Relaxed structures: AuIn2 with Bi on 1 of 14 In sites

The cell and atoms relaxed within their starting symmetry. The learned potential PET-MAD chose the sites of any additives.

The crystal (Au7BiIn13), relaxed in r2SCAN:
{"group": "R3", "cell": {"a": 12.367, "c": 11.484}, "sites": [["Au", "3a", 0, 0, 0.8489], ["Au", "9b", 0.0468, 0.8095, 0.5233], ["Au", "9b", 0.1376, 0.4214, 0.8604], ["Bi", "3a", 0, 0, 0.1075], ["In", "3a", 0, 0, 0.6039], ["In", "9b", 0.0476, 0.8095, 0.7735], ["In", "9b", 0.0487, 0.8077, 0.2759], ["In", "9b", 0.1431, 0.4287, 0.107], ["In", "9b", 0.1443, 0.4265, 0.6064]]}
